Relaxed crystal structures

Zr5N6 (C2/m), relaxed in r2SCAN:
{"group": "C2/m", "cell": {"a": 5.59, "b": 9.662, "c": 5.563, "beta": 109.37}, "sites": [["Zr", "2a", 0, 0, 0], ["Zr", "4g", 0, 0.34, 0], ["Zr", "4h", 0, 0.167, 0.5], ["N", "4i", 0.2356, 0, 0.7567], ["N", "8j", 0.2366, 0.175, 0.2395]]}

Zr5O2N4 (C2/m), relaxed in r2SCAN:
{"group": "C2/m", "cell": {"a": 5.574, "b": 9.573, "c": 5.542, "beta": 108.88}, "sites": [["Zr", "2a", 0, 0, 0], ["Zr", "4g", 0, 0.3357, 0], ["Zr", "4h", 0, 0.1762, 0.5], ["O", "4i", 0.2365, 0, 0.7473], ["N", "8j", 0.2415, 0.1727, 0.2405]]}

Zr4BN2 (Cmcm), relaxed in r2SCAN:
{"group": "Cmcm", "cell": {"a": 3.328, "b": 10.737, "c": 11.173}, "sites": [["Zr", "4a", 0, 0, 0], ["Zr", "4c", 0, 0.445, 0.25], ["Zr", "8f", 0, 0.2703, 0.6153], ["B", "4c", 0, 0.1077, 0.25], ["N", "8f", 0, 0.365, 0.0635]]}

Zr4BN2 (C2/m), relaxed in r2SCAN:
{"group": "C2/m", "cell": {"a": 11.116, "b": 3.336, "c": 5.675, "beta": 99.92}, "sites": [["Zr", "4i", 0.1287, 0, 0.3837], ["Zr", "4i", 0.3644, 0, 0.1278], ["B", "2d", 0, 0.5, 0.5], ["N", "4i", 0.7539, 0, 0.251]]}

Zr6ON2 (P42/mnm), relaxed in r2SCAN:
{"group": "P4_2/mnm", "cell": {"a": 5.409, "c": 9.893}, "sites": [["Zr", "4f", 0.2976, 0.2976, 0], ["Zr", "8j", 0.2934, 0.2934, 0.3318], ["O", "2a", 0, 0, 0], ["N", "4e", 0, 0, 0.3339]]}

Zr6ON2 (Pnnm), relaxed in r2SCAN:
{"group": "Pnnm", "cell": {"a": 5.261, "b": 5.58, "c": 9.823}, "sites": [["Zr", "4g", 0.2701, 0.3262, 0], ["Zr", "8h", 0.2664, 0.321, 0.3322], ["O", "2a", 0, 0, 0], ["N", "4e", 0, 0, 0.3334]]}

Zr5Al3N (P63/mcm), relaxed in r2SCAN:
{"group": "P6_3/mcm", "cell": {"a": 8.228, "c": 5.644}, "sites": [["Zr", "4d", "1/3", "2/3", 0], ["Zr", "6g", 0.2228, 0, 0.25], ["Al", "6g", 0.597, 0, 0.25], ["N", "2b", 0, 0, 0]]}
